Relaxed structures from a DFT study of interstitial H at the coincidence interface of NiAl(110) with two sheets of graphene

They can include metastable forms and reference structures, such as a clean host or a free molecule. Learned potentials proposed many of the starting structures, and made any amorphous part.

A periodic cell (Al54C80HNi54), relaxed in r2SCAN+rVV10 with the first 58 atoms held:
189
Lattice="8.5725 0 0 0 12.1234 0 -4.1205 0 20.717" pbc="T T T"
C -2.242 1.199 15.523
C -0.816 1.199 15.523
C 2.044 1.199 15.521
C 3.47 1.199 15.521
C -2.959 2.412 15.52
C -0.099 2.412 15.523
C 1.327 2.412 15.523
C 4.187 2.412 15.52
C -2.242 3.624 15.518
C -0.817 3.624 15.521
C 2.045 3.624 15.52
C 3.47 3.624 15.517
C -2.959 4.836 15.518
C -0.098 4.836 15.52
C 1.327 4.836 15.518
C 4.188 4.836 15.517
C -2.242 6.049 15.521
C -0.816 6.049 15.519
C 2.044 6.049 15.517
C 3.47 6.049 15.518
C -2.959 7.262 15.518
C -0.098 7.261 15.52
C 1.327 7.261 15.518
C 4.188 7.262 15.517
C -2.242 8.473 15.518
C -0.817 8.473 15.521
C 2.045 8.473 15.52
C 3.47 8.473 15.517
C -2.959 9.685 15.52
C -0.099 9.686 15.523
C 1.327 9.686 15.523
C 4.187 9.686 15.52
C -2.242 10.898 15.523
C -0.816 10.898 15.523
C 2.044 10.899 15.521
C 3.47 10.899 15.521
C -2.96 12.11 15.522
C -0.098 12.11 15.523
C 1.327 12.11 15.521
C 4.188 12.11 15.52
Al -2.02 2.006 19.077
Al 0.838 2.009 19.075
Al 3.696 2.007 19.075
Al -2.019 6.049 19.073
Al 0.839 6.049 19.079
Al 3.695 6.049 19.073
Al -2.02 10.091 19.077
Al 0.838 10.088 19.075
Al 3.696 10.09 19.075
Ni -3.449 4.03 19.255
Ni -0.593 4.028 19.253
Ni 2.267 4.027 19.254
Ni -3.449 8.068 19.255
Ni -0.593 8.07 19.253
Ni 2.267 8.07 19.254
Ni -3.45 12.11 19.255
Ni -0.588 12.11 19.254
Ni 2.263 12.11 19.255
Al 4.958 4.029 0.449
Al 4.958 8.07 0.45
Al 2.101 12.111 0.448
Al 7.815 12.111 0.45
Ni 0.672 2.008 0.475
Ni 3.53 2.009 0.475
Ni 6.386 2.008 0.474
Al 2.1 4.029 0.451
Al 7.815 4.029 0.45
Ni 0.671 6.05 0.472
Ni 3.529 6.05 0.473
Ni 6.387 6.05 0.472
Al 2.101 8.07 0.452
Al 7.815 8.071 0.451
Ni 0.672 10.09 0.475
Ni 3.529 10.09 0.475
Ni 6.387 10.091 0.475
Al 4.958 12.111 0.451
Al 2.1 2.01 2.485
Al 4.957 2.009 2.484
Al 7.816 2.009 2.484
Ni 0.669 4.03 2.466
Ni 3.532 4.031 2.466
Ni 6.386 4.029 2.466
Al 2.1 6.051 2.482
Al 4.962 6.051 2.481
Al 7.812 6.051 2.482
Ni 0.67 8.071 2.467
Ni 3.531 8.071 2.467
Ni 6.386 8.074 2.467
Al 2.1 10.092 2.486
Al 4.957 10.092 2.485
Al 7.817 10.092 2.485
Ni 0.673 12.113 2.46
Ni 3.527 12.113 2.461
Ni 6.387 12.112 2.468
Ni 0.672 2.012 4.513
Ni 3.528 2.012 4.513
Ni 6.387 2.009 4.509
Al -0.757 4.032 4.5
Al 2.1 4.032 4.492
Al 4.958 4.032 4.5
Ni 0.661 6.053 4.5
Ni 3.54 6.052 4.5
Ni 6.387 6.052 4.517
Al -0.757 8.073 4.501
Al 2.1 8.072 4.495
Al 4.958 8.073 4.501
Ni 0.673 10.094 4.514
Ni 3.528 10.094 4.515
Ni 6.387 10.095 4.511
Al -0.754 12.114 4.495
Al 2.1 12.113 4.495
Al 4.955 12.114 4.495
Al -0.76 2.015 6.525
Al 2.1 2.001 6.523
Al 4.961 2.015 6.525
Ni 0.681 4.038 6.518
Ni 3.519 4.038 6.518
Ni 6.387 4.037 6.508
Al -0.753 6.052 6.544
Al 2.1 6.052 6.481
Al 4.954 6.052 6.544
Ni 0.679 8.063 6.521
Ni 3.522 8.063 6.521
Ni 6.387 8.068 6.511
Al -0.759 10.089 6.526
Al 2.1 10.102 6.527
Al 4.96 10.089 6.527
Ni 0.666 12.115 6.513
Ni 3.535 12.115 6.513
Ni 6.387 12.113 6.501
Ni 0.662 2.002 8.44
Ni 3.539 2.002 8.439
Ni 6.386 2.015 8.44
Ni 0.66 10.107 8.442
Ni 3.541 10.108 8.442
Ni 6.387 10.09 8.442
Ni 0.745 6.059 8.466
Ni 3.455 6.059 8.466
Ni 6.387 6.051 8.451
Al -0.759 4.034 8.617
Al 2.1 3.967 8.597
Al 4.96 4.034 8.617
Al -0.757 8.07 8.623
Al 2.1 8.14 8.601
Al 4.958 8.069 8.623
Al -0.768 12.116 8.624
Al 2.1 12.115 8.627
Al 4.969 12.116 8.624
H 2.1 5.806 9.412
C -1.517 0.006 12.183
C 1.344 0.006 12.18
C 2.769 0.006 12.18
C 5.63 0.006 12.183
C -0.799 1.219 12.185
C 0.625 1.219 12.183
C 3.488 1.219 12.183
C 4.912 1.219 12.184
C -1.518 2.431 12.185
C 1.345 2.431 12.187
C 2.768 2.431 12.187
C 5.631 2.431 12.186
C -0.799 3.643 12.187
C 0.626 3.643 12.189
C 3.487 3.643 12.19
C 4.912 3.643 12.187
C -1.517 4.856 12.191
C 1.344 4.856 12.193
C 2.769 4.856 12.192
C 5.631 4.856 12.191
C -0.799 6.068 12.193
C 0.625 6.068 12.19
C 3.488 6.068 12.191
C 4.912 6.068 12.193
C -1.518 7.28 12.189
C 1.344 7.28 12.188
C 2.769 7.28 12.187
C 5.63 7.28 12.189
C -0.799 8.493 12.184
C 0.626 8.493 12.185
C 3.487 8.493 12.185
C 4.912 8.493 12.184
C -1.518 9.706 12.183
C 1.345 9.705 12.184
C 2.768 9.705 12.183
C 5.631 9.706 12.184
C -0.799 10.917 12.183
C 0.625 10.917 12.181
C 3.488 10.917 12.181
C 4.912 10.917 12.183

A periodic cell (Al54C80HNi54), relaxed in r2SCAN+rVV10 with the first 58 atoms held:
189
Lattice="8.5725 0 0 0 12.1234 0 -4.1205 0 20.717" pbc="T T T"
C -2.242 1.199 15.523
C -0.816 1.199 15.523
C 2.044 1.199 15.521
C 3.47 1.199 15.521
C -2.959 2.412 15.52
C -0.099 2.412 15.523
C 1.327 2.412 15.523
C 4.187 2.412 15.52
C -2.242 3.624 15.518
C -0.817 3.624 15.521
C 2.045 3.624 15.52
C 3.47 3.624 15.517
C -2.959 4.836 15.518
C -0.098 4.836 15.52
C 1.327 4.836 15.518
C 4.188 4.836 15.517
C -2.242 6.049 15.521
C -0.816 6.049 15.519
C 2.044 6.049 15.517
C 3.47 6.049 15.518
C -2.959 7.262 15.518
C -0.098 7.261 15.52
C 1.327 7.261 15.518
C 4.188 7.262 15.517
C -2.242 8.473 15.518
C -0.817 8.473 15.521
C 2.045 8.473 15.52
C 3.47 8.473 15.517
C -2.959 9.685 15.52
C -0.099 9.686 15.523
C 1.327 9.686 15.523
C 4.187 9.686 15.52
C -2.242 10.898 15.523
C -0.816 10.898 15.523
C 2.044 10.899 15.521
C 3.47 10.899 15.521
C -2.96 12.11 15.522
C -0.098 12.11 15.523
C 1.327 12.11 15.521
C 4.188 12.11 15.52
Al -2.02 2.006 19.077
Al 0.838 2.009 19.075
Al 3.696 2.007 19.075
Al -2.019 6.049 19.073
Al 0.839 6.049 19.079
Al 3.695 6.049 19.073
Al -2.02 10.091 19.077
Al 0.838 10.088 19.075
Al 3.696 10.09 19.075
Ni -3.449 4.03 19.255
Ni -0.593 4.028 19.253
Ni 2.267 4.027 19.254
Ni -3.449 8.068 19.255
Ni -0.593 8.07 19.253
Ni 2.267 8.07 19.254
Ni -3.45 12.11 19.255
Ni -0.588 12.11 19.254
Ni 2.263 12.11 19.255
Al 4.958 4.029 0.449
Al 2.101 8.07 0.449
Al 4.958 8.069 0.449
Al 7.815 8.07 0.45
Ni 0.671 2.007 0.473
Ni 3.531 2.008 0.473
Ni 6.387 2.008 0.472
Al 2.101 4.028 0.451
Al 7.815 4.029 0.45
Ni 0.672 6.049 0.474
Ni 3.528 6.049 0.474
Ni 6.388 6.05 0.474
Ni 0.672 10.091 0.475
Ni 3.53 10.09 0.475
Ni 6.387 10.089 0.474
Al 2.101 12.111 0.451
Al 4.958 12.11 0.452
Al 7.815 12.11 0.451
Al 2.1 2.008 2.482
Al 4.962 2.008 2.482
Al 7.812 2.008 2.482
Ni 0.67 4.028 2.466
Ni 3.532 4.028 2.466
Ni 6.387 4.03 2.466
Al 2.1 6.048 2.485
Al 4.957 6.049 2.483
Al 7.817 6.049 2.483
Ni 0.673 8.069 2.46
Ni 3.528 8.069 2.46
Ni 6.387 8.07 2.467
Al 2.101 10.09 2.486
Al 4.957 10.09 2.485
Al 7.817 10.09 2.485
Ni 0.67 12.111 2.467
Ni 3.531 12.111 2.467
Ni 6.387 12.108 2.468
Ni 0.661 2.008 4.5
Ni 3.54 2.008 4.5
Ni 6.387 2.008 4.517
Al -0.757 4.029 4.5
Al 2.101 4.028 4.492
Al 4.958 4.029 4.5
Ni 0.673 6.048 4.513
Ni 3.528 6.048 4.513
Ni 6.387 6.051 4.508
Al -0.754 8.07 4.495
Al 2.101 8.07 4.495
Al 4.955 8.07 4.495
Ni 0.673 10.09 4.514
Ni 3.528 10.09 4.514
Ni 6.387 10.089 4.511
Al -0.757 12.111 4.502
Al 2.1 12.111 4.495
Al 4.958 12.111 4.502
Al -0.753 2.009 6.544
Al 2.1 2.009 6.48
Al 4.954 2.009 6.544
Ni 0.681 4.023 6.518
Ni 3.52 4.023 6.518
Ni 6.387 4.024 6.508
Al -0.76 6.046 6.523
Al 4.962 6.046 6.524
Al 2.1 6.06 6.524
Ni 0.665 8.069 6.512
Ni 3.536 8.069 6.512
Ni 6.387 8.072 6.501
Al -0.759 10.096 6.527
Al 2.101 10.083 6.526
Al 4.96 10.096 6.526
Ni 0.68 12.122 6.522
Ni 3.521 12.122 6.522
Ni 6.387 12.117 6.511
Ni 6.387 6.049 8.438
Ni 0.658 6.059 8.44
Ni 3.543 6.059 8.44
Ni 0.661 10.079 8.443
Ni 3.541 10.079 8.442
Ni 6.386 10.092 8.442
Ni 0.746 2.002 8.464
Ni 3.455 2.002 8.464
Ni 6.387 2.012 8.452
Al -0.759 4.026 8.617
Al 4.96 4.026 8.617
Al 2.1 4.098 8.597
Al -0.766 8.07 8.626
Al 2.101 8.068 8.621
Al 4.967 8.07 8.626
Al 2.101 12.045 8.606
Al -0.759 12.116 8.62
Al 4.96 12.116 8.621
H 2.1 2.256 9.411
C -0.806 1.176 12.194
C 0.618 1.176 12.194
C 3.481 1.176 12.195
C 4.905 1.176 12.193
C -1.525 2.388 12.193
C 1.337 2.388 12.201
C 2.761 2.388 12.201
C 5.624 2.388 12.194
C -0.806 3.6 12.189
C 0.619 3.6 12.193
C 3.48 3.6 12.194
C 4.905 3.6 12.189
C -1.525 4.813 12.186
C 1.337 4.813 12.185
C 2.762 4.813 12.185
C 5.623 4.813 12.186
C -0.806 6.025 12.184
C 0.618 6.025 12.179
C 3.481 6.025 12.18
C 4.904 6.025 12.183
C -1.525 7.237 12.179
C 1.337 7.237 12.177
C 2.762 7.237 12.176
C 5.623 7.237 12.18
C -0.806 8.45 12.177
C 0.619 8.45 12.178
C 3.48 8.45 12.178
C 4.905 8.45 12.177
C -1.525 9.662 12.181
C 1.337 9.662 12.179
C 2.761 9.662 12.179
C 5.624 9.662 12.181
C -0.806 10.874 12.185
C 0.618 10.874 12.182
C 3.481 10.874 12.182
C 4.905 10.874 12.185
C -1.524 12.087 12.188
C 1.337 12.087 12.186
C 2.762 12.087 12.185
C 5.623 12.087 12.189

A periodic cell (Al54C80HNi54), relaxed in r2SCAN+rVV10 with the first 58 atoms held:
189
Lattice="8.5725 0 0 0 12.1234 0 -4.1205 0 20.717" pbc="T T T"
C -2.242 1.199 15.523
C -0.816 1.199 15.523
C 2.044 1.199 15.521
C 3.47 1.199 15.521
C -2.959 2.412 15.52
C -0.099 2.412 15.523
C 1.327 2.412 15.523
C 4.187 2.412 15.52
C -2.242 3.624 15.518
C -0.817 3.624 15.521
C 2.045 3.624 15.52
C 3.47 3.624 15.517
C -2.959 4.836 15.518
C -0.098 4.836 15.52
C 1.327 4.836 15.518
C 4.188 4.836 15.517
C -2.242 6.049 15.521
C -0.816 6.049 15.519
C 2.044 6.049 15.517
C 3.47 6.049 15.518
C -2.959 7.262 15.518
C -0.098 7.261 15.52
C 1.327 7.261 15.518
C 4.188 7.262 15.517
C -2.242 8.473 15.518
C -0.817 8.473 15.521
C 2.045 8.473 15.52
C 3.47 8.473 15.517
C -2.959 9.685 15.52
C -0.099 9.686 15.523
C 1.327 9.686 15.523
C 4.187 9.686 15.52
C -2.242 10.898 15.523
C -0.816 10.898 15.523
C 2.044 10.899 15.521
C 3.47 10.899 15.521
C -2.96 12.11 15.522
C -0.098 12.11 15.523
C 1.327 12.11 15.521
C 4.188 12.11 15.52
Al -2.02 2.006 19.077
Al 0.838 2.009 19.075
Al 3.696 2.007 19.075
Al -2.019 6.049 19.073
Al 0.839 6.049 19.079
Al 3.695 6.049 19.073
Al -2.02 10.091 19.077
Al 0.838 10.088 19.075
Al 3.696 10.09 19.075
Ni -3.449 4.03 19.255
Ni -0.593 4.028 19.253
Ni 2.267 4.027 19.254
Ni -3.449 8.068 19.255
Ni -0.593 8.07 19.253
Ni 2.267 8.07 19.254
Ni -3.45 12.11 19.255
Ni -0.588 12.11 19.254
Ni 2.263 12.11 19.255
Al 4.958 4.029 0.45
Al 2.1 8.069 0.449
Al 4.958 8.069 0.449
Al 7.815 8.069 0.45
Al 7.815 12.11 0.45
Ni 0.671 2.007 0.473
Ni 3.53 2.008 0.473
Ni 6.386 2.008 0.472
Al 2.101 4.028 0.451
Al 7.815 4.029 0.451
Ni 0.672 6.048 0.474
Ni 3.528 6.048 0.475
Ni 6.388 6.049 0.474
Ni 0.671 10.09 0.475
Ni 3.53 10.09 0.475
Ni 6.386 10.089 0.474
Al 2.101 12.111 0.45
Al 4.958 12.11 0.451
Al 2.1 2.008 2.482
Al 4.962 2.008 2.482
Al 7.811 2.008 2.481
Ni 0.67 4.028 2.467
Ni 3.531 4.028 2.467
Ni 6.386 4.031 2.467
Al 2.1 6.049 2.486
Al 4.957 6.049 2.484
Al 7.817 6.049 2.484
Ni 0.673 8.07 2.46
Ni 3.528 8.07 2.46
Ni 6.386 8.069 2.467
Al 2.1 10.091 2.485
Al 4.957 10.089 2.484
Al 7.816 10.09 2.484
Ni 0.669 12.111 2.465
Ni 3.531 12.111 2.466
Ni 6.387 12.109 2.466
Ni 0.661 2.008 4.499
Ni 3.54 2.008 4.5
Ni 6.387 2.008 4.517
Al -0.757 4.029 4.501
Al 2.1 4.028 4.495
Al 4.958 4.028 4.501
Ni 0.673 6.049 4.514
Ni 3.528 6.049 4.514
Ni 6.387 6.05 4.51
Al -0.754 8.069 4.495
Al 2.1 8.069 4.495
Al 4.955 8.069 4.494
Ni 0.672 10.091 4.513
Ni 3.528 10.091 4.513
Ni 6.386 10.088 4.509
Al -0.757 12.111 4.499
Al 2.1 12.111 4.492
Al 4.958 12.111 4.5
Al -0.754 2.007 6.543
Al 2.1 2.007 6.48
Al 4.955 2.006 6.544
Ni 0.68 4.018 6.521
Ni 3.521 4.017 6.521
Ni 6.386 4.023 6.511
Al -0.76 6.044 6.527
Al 4.96 6.044 6.525
Al 2.1 6.056 6.526
Ni 0.666 8.07 6.512
Ni 3.535 8.07 6.512
Ni 6.386 8.068 6.5
Al -0.761 10.094 6.524
Al 2.1 10.08 6.523
Al 4.962 10.094 6.525
Ni 0.681 12.117 6.518
Ni 3.519 12.117 6.517
Ni 6.387 12.116 6.508
Ni 6.383 6.046 8.443
Ni 0.662 6.061 8.443
Ni 3.542 6.061 8.44
Ni 0.659 10.081 8.439
Ni 3.54 10.079 8.438
Ni 6.388 10.092 8.441
Ni 0.743 2.012 8.464
Ni 3.455 2.015 8.463
Ni 6.389 2.005 8.452
Al -0.758 4.026 8.618
Al 4.958 4.022 8.622
Al 2.1 4.094 8.604
Al -0.767 8.068 8.621
Al 2.1 8.07 8.625
Al 4.967 8.071 8.626
Al 2.102 12.044 8.598
Al -0.759 12.112 8.618
Al 4.958 12.113 8.614
H 2.099 1.767 9.409
C -2.18 1.187 12.19
C 0.682 1.186 12.196
C 2.106 1.186 12.202
C 4.968 1.186 12.193
C -1.461 2.398 12.19
C -0.037 2.398 12.193
C 2.825 2.398 12.198
C 4.249 2.398 12.195
C -2.18 3.611 12.186
C 0.681 3.611 12.187
C 2.106 3.611 12.189
C 4.968 3.611 12.186
C -1.462 4.823 12.18
C -0.037 4.823 12.181
C 2.825 4.824 12.184
C 4.249 4.824 12.185
C -2.181 6.035 12.178
C 0.682 6.035 12.178
C 2.106 6.035 12.182
C 4.968 6.035 12.182
C -1.462 7.248 12.176
C -0.037 7.248 12.177
C 2.825 7.247 12.179
C 4.249 7.247 12.179
C -2.18 8.46 12.178
C 0.681 8.46 12.179
C 2.106 8.46 12.178
C 4.968 8.46 12.177
C -1.461 9.673 12.181
C -0.037 9.673 12.182
C 2.825 9.673 12.183
C 4.249 9.673 12.182
C -2.18 10.884 12.184
C 0.682 10.884 12.187
C 2.106 10.884 12.189
C 4.968 10.884 12.185
C -1.462 12.097 12.186
C -0.037 12.097 12.189
C 2.824 12.097 12.194
C 4.249 12.097 12.191

A periodic cell (Al54C80HNi54), relaxed in r2SCAN+rVV10 with the first 58 atoms held:
189
Lattice="8.5725 0 0 0 12.1234 0 -4.1205 0 20.717" pbc="T T T"
C -2.242 1.199 15.523
C -0.816 1.199 15.523
C 2.044 1.199 15.521
C 3.47 1.199 15.521
C -2.959 2.412 15.52
C -0.099 2.412 15.523
C 1.327 2.412 15.523
C 4.187 2.412 15.52
C -2.242 3.624 15.518
C -0.817 3.624 15.521
C 2.045 3.624 15.52
C 3.47 3.624 15.517
C -2.959 4.836 15.518
C -0.098 4.836 15.52
C 1.327 4.836 15.518
C 4.188 4.836 15.517
C -2.242 6.049 15.521
C -0.816 6.049 15.519
C 2.044 6.049 15.517
C 3.47 6.049 15.518
C -2.959 7.262 15.518
C -0.098 7.261 15.52
C 1.327 7.261 15.518
C 4.188 7.262 15.517
C -2.242 8.473 15.518
C -0.817 8.473 15.521
C 2.045 8.473 15.52
C 3.47 8.473 15.517
C -2.959 9.685 15.52
C -0.099 9.686 15.523
C 1.327 9.686 15.523
C 4.187 9.686 15.52
C -2.242 10.898 15.523
C -0.816 10.898 15.523
C 2.044 10.899 15.521
C 3.47 10.899 15.521
C -2.96 12.11 15.522
C -0.098 12.11 15.523
C 1.327 12.11 15.521
C 4.188 12.11 15.52
Al -2.02 2.006 19.077
Al 0.838 2.009 19.075
Al 3.696 2.007 19.075
Al -2.019 6.049 19.073
Al 0.839 6.049 19.079
Al 3.695 6.049 19.073
Al -2.02 10.091 19.077
Al 0.838 10.088 19.075
Al 3.696 10.09 19.075
Ni -3.449 4.03 19.255
Ni -0.593 4.028 19.253
Ni 2.267 4.027 19.254
Ni -3.449 8.068 19.255
Ni -0.593 8.07 19.253
Ni 2.267 8.07 19.254
Ni -3.45 12.11 19.255
Ni -0.588 12.11 19.254
Ni 2.263 12.11 19.255
Al 2.101 12.11 0.45
Al 7.815 12.11 0.45
Ni 0.671 2.006 0.474
Ni 3.53 2.007 0.475
Ni 6.387 2.008 0.474
Al 2.1 4.027 0.45
Al 4.958 4.029 0.45
Al 7.816 4.027 0.45
Ni 0.672 6.049 0.472
Ni 3.527 6.048 0.472
Ni 6.388 6.048 0.473
Al 2.1 8.07 0.451
Al 4.958 8.068 0.451
Al 7.816 8.07 0.451
Ni 0.671 10.09 0.474
Ni 3.53 10.089 0.475
Ni 6.386 10.089 0.475
Al 4.958 12.11 0.45
Al 2.101 2.007 2.484
Al 4.958 2.008 2.485
Al 7.814 2.006 2.484
Ni 0.672 4.026 2.466
Ni 3.527 4.028 2.466
Ni 6.389 4.028 2.466
Al 2.097 6.048 2.481
Al 4.958 6.048 2.482
Al 7.819 6.048 2.481
Ni 0.672 8.071 2.467
Ni 3.527 8.068 2.467
Ni 6.388 8.068 2.467
Al 2.102 10.09 2.484
Al 4.958 10.089 2.486
Al 7.814 10.089 2.485
Ni 0.672 12.109 2.467
Ni 3.53 12.111 2.461
Ni 6.385 12.111 2.461
Ni 0.672 2.005 4.509
Ni 3.53 2.007 4.513
Ni 6.386 2.007 4.513
Al -0.757 4.027 4.499
Al 2.101 4.027 4.5
Al 4.958 4.027 4.492
Ni 0.672 6.047 4.517
Ni 3.518 6.048 4.5
Ni 6.397 6.048 4.5
Al -0.757 8.068 4.501
Al 2.101 8.068 4.501
Al 4.958 8.068 4.495
Ni 0.672 10.089 4.511
Ni 3.53 10.089 4.514
Ni 6.386 10.089 4.515
Al -0.76 12.109 4.495
Al 2.103 12.109 4.495
Al 4.958 12.109 4.495
Al -0.753 2.01 6.525
Al 2.097 2.01 6.524
Al 4.958 1.996 6.523
Ni 0.671 4.032 6.508
Ni 3.54 4.033 6.518
Ni 6.377 4.032 6.518
Al -0.76 6.046 6.543
Al 2.104 6.046 6.545
Al 4.958 6.046 6.48
Ni 0.671 8.062 6.511
Ni 3.537 8.057 6.521
Ni 6.379 8.057 6.521
Al -0.754 10.083 6.527
Al 2.098 10.083 6.526
Al 4.957 10.096 6.527
Ni 0.672 12.107 6.501
Ni 3.523 12.109 6.513
Ni 6.392 12.109 6.513
Ni 0.673 2.006 8.441
Ni 3.517 1.995 8.439
Ni 6.397 1.998 8.438
Ni 0.673 10.086 8.443
Ni 3.515 10.101 8.442
Ni 6.399 10.099 8.441
Ni 0.668 6.045 8.453
Ni 3.604 6.052 8.464
Ni 6.315 6.053 8.462
Al -0.755 4.027 8.617
Al 2.098 4.03 8.613
Al 4.958 3.958 8.601
Al -0.757 8.064 8.623
Al 2.1 8.061 8.619
Al 4.957 8.135 8.604
Al -0.749 12.11 8.623
Al 2.091 12.109 8.628
Al 4.959 12.109 8.623
H 4.959 5.795 9.408
C -0.848 1.195 12.183
C 0.577 1.196 12.18
C 3.439 1.196 12.18
C 4.863 1.196 12.183
C -1.567 2.407 12.185
C 1.296 2.407 12.183
C 2.72 2.407 12.183
C 5.582 2.407 12.186
C -0.848 3.62 12.186
C 0.577 3.62 12.185
C 3.438 3.62 12.188
C 4.863 3.62 12.188
C -1.566 4.833 12.193
C 1.295 4.832 12.188
C 2.72 4.832 12.19
C 5.582 4.832 12.198
C -0.847 6.044 12.194
C 0.576 6.044 12.189
C 3.439 6.045 12.196
C 4.863 6.045 12.203
C -1.566 7.256 12.192
C 1.295 7.257 12.188
C 2.72 7.257 12.19
C 5.582 7.256 12.196
C -0.848 8.469 12.185
C 0.577 8.469 12.185
C 3.438 8.469 12.188
C 4.863 8.469 12.187
C -1.567 9.682 12.184
C 1.296 9.682 12.183
C 2.72 9.682 12.183
C 5.582 9.682 12.185
C -0.847 10.893 12.183
C 0.577 10.893 12.18
C 3.439 10.893 12.18
C 4.863 10.893 12.182
C -1.566 12.106 12.182
C 1.295 12.106 12.178
C 2.72 12.106 12.177
C 5.582 12.106 12.182

A periodic cell (Al54C80HNi54), relaxed in r2SCAN+rVV10 with the first 58 atoms held:
189
Lattice="8.5725 0 0 0 12.1234 0 -4.1205 0 20.717" pbc="T T T"
C -2.242 1.199 15.523
C -0.816 1.199 15.523
C 2.044 1.199 15.521
C 3.47 1.199 15.521
C -2.959 2.412 15.52
C -0.099 2.412 15.523
C 1.327 2.412 15.523
C 4.187 2.412 15.52
C -2.242 3.624 15.518
C -0.817 3.624 15.521
C 2.045 3.624 15.52
C 3.47 3.624 15.517
C -2.959 4.836 15.518
C -0.098 4.836 15.52
C 1.327 4.836 15.518
C 4.188 4.836 15.517
C -2.242 6.049 15.521
C -0.816 6.049 15.519
C 2.044 6.049 15.517
C 3.47 6.049 15.518
C -2.959 7.262 15.518
C -0.098 7.261 15.52
C 1.327 7.261 15.518
C 4.188 7.262 15.517
C -2.242 8.473 15.518
C -0.817 8.473 15.521
C 2.045 8.473 15.52
C 3.47 8.473 15.517
C -2.959 9.685 15.52
C -0.099 9.686 15.523
C 1.327 9.686 15.523
C 4.187 9.686 15.52
C -2.242 10.898 15.523
C -0.816 10.898 15.523
C 2.044 10.899 15.521
C 3.47 10.899 15.521
C -2.96 12.11 15.522
C -0.098 12.11 15.523
C 1.327 12.11 15.521
C 4.188 12.11 15.52
Al -2.02 2.006 19.077
Al 0.838 2.009 19.075
Al 3.696 2.007 19.075
Al -2.019 6.049 19.073
Al 0.839 6.049 19.079
Al 3.695 6.049 19.073
Al -2.02 10.091 19.077
Al 0.838 10.088 19.075
Al 3.696 10.09 19.075
Ni -3.449 4.03 19.255
Ni -0.593 4.028 19.253
Ni 2.267 4.027 19.254
Ni -3.449 8.068 19.255
Ni -0.593 8.07 19.253
Ni 2.267 8.07 19.254
Ni -3.45 12.11 19.255
Ni -0.588 12.11 19.254
Ni 2.263 12.11 19.255
Al 2.101 4.028 0.45
Al 4.958 4.028 0.449
Al 4.957 8.07 0.45
Al 2.101 12.11 0.449
Al 7.815 12.11 0.449
Ni 0.672 2.008 0.474
Ni 3.53 2.007 0.474
Ni 6.387 2.008 0.474
Al 7.816 4.029 0.451
Ni 0.673 6.049 0.472
Ni 3.529 6.049 0.472
Ni 6.387 6.049 0.473
Al 2.101 8.07 0.451
Al 7.816 8.069 0.452
Ni 0.671 10.09 0.475
Ni 3.53 10.091 0.475
Ni 6.387 10.089 0.475
Al 4.958 12.11 0.451
Al 2.1 2.008 2.483
Al 4.959 2.008 2.484
Al 7.816 2.009 2.485
Ni 0.674 4.029 2.466
Ni 3.53 4.027 2.466
Ni 6.385 4.029 2.465
Al 2.104 6.05 2.482
Al 4.954 6.049 2.481
Al 7.816 6.049 2.482
Ni 0.674 8.069 2.467
Ni 3.53 8.072 2.467
Ni 6.385 8.069 2.467
Al 2.099 10.091 2.485
Al 4.96 10.091 2.485
Al 7.816 10.09 2.486
Ni 0.67 12.112 2.46
Ni 3.529 12.11 2.468
Ni 6.389 12.112 2.461
Ni 0.671 2.009 4.513
Ni 3.53 2.007 4.508
Ni 6.388 2.009 4.514
Al -0.757 4.029 4.492
Al 2.101 4.029 4.5
Al 4.959 4.029 4.499
Ni 0.683 6.049 4.5
Ni 3.53 6.049 4.517
Ni 6.376 6.05 4.5
Al -0.757 8.07 4.495
Al 2.101 8.07 4.501
Al 4.958 8.07 4.501
Ni 0.671 10.091 4.514
Ni 3.53 10.091 4.511
Ni 6.389 10.091 4.514
Al -0.756 12.11 4.495
Al 2.098 12.111 4.495
Al 4.961 12.111 4.495
Al -0.756 1.998 6.523
Al 2.105 2.012 6.524
Al 4.954 2.012 6.524
Ni 0.661 4.034 6.518
Ni 3.53 4.034 6.508
Ni 6.397 4.034 6.518
Al -0.756 6.048 6.48
Al 2.097 6.048 6.545
Al 4.962 6.048 6.543
Ni 0.664 8.059 6.522
Ni 3.53 8.064 6.511
Ni 6.395 8.059 6.522
Al -0.756 10.098 6.527
Al 2.103 10.085 6.526
Al 4.956 10.085 6.526
Ni 0.679 12.111 6.513
Ni 3.529 12.109 6.501
Ni 6.381 12.111 6.513
Ni 0.685 1.998 8.44
Ni 3.529 2.008 8.44
Ni 6.376 2 8.439
Ni 0.687 10.103 8.443
Ni 3.528 10.088 8.442
Ni 6.374 10.101 8.441
Ni 3.532 6.047 8.453
Ni 0.596 6.055 8.465
Ni 6.461 6.055 8.462
Al -0.756 3.959 8.601
Al 2.104 4.032 8.612
Al 4.956 4.03 8.617
Al -0.756 8.138 8.604
Al 2.102 8.063 8.619
Al 4.958 8.066 8.623
Al -0.758 12.111 8.622
Al 2.11 12.112 8.628
Al 4.95 12.111 8.625
H -0.757 5.79 9.41
C -1.612 0.004 12.182
C 1.249 0.004 12.179
C 2.674 0.004 12.178
C 5.535 0.004 12.183
C -0.894 1.217 12.183
C 0.531 1.217 12.18
C 3.393 1.217 12.181
C 4.817 1.217 12.184
C -1.613 2.428 12.185
C 1.25 2.429 12.183
C 2.674 2.429 12.184
C 5.536 2.428 12.186
C -0.894 3.641 12.188
C 0.531 3.641 12.187
C 3.392 3.641 12.187
C 4.817 3.641 12.186
C -1.612 4.854 12.197
C 1.25 4.854 12.191
C 2.674 4.854 12.188
C 5.536 4.854 12.194
C -0.893 6.066 12.204
C 0.53 6.066 12.197
C 3.393 6.066 12.189
C 4.817 6.066 12.194
C -1.612 7.278 12.196
C 1.25 7.278 12.191
C 2.674 7.278 12.188
C 5.536 7.278 12.193
C -0.894 8.491 12.187
C 0.531 8.491 12.187
C 3.392 8.491 12.187
C 4.817 8.491 12.186
C -1.613 9.703 12.185
C 1.25 9.703 12.183
C 2.674 9.703 12.184
C 5.536 9.703 12.186
C -0.894 10.915 12.183
C 0.531 10.915 12.18
C 3.393 10.915 12.181
C 4.817 10.915 12.183
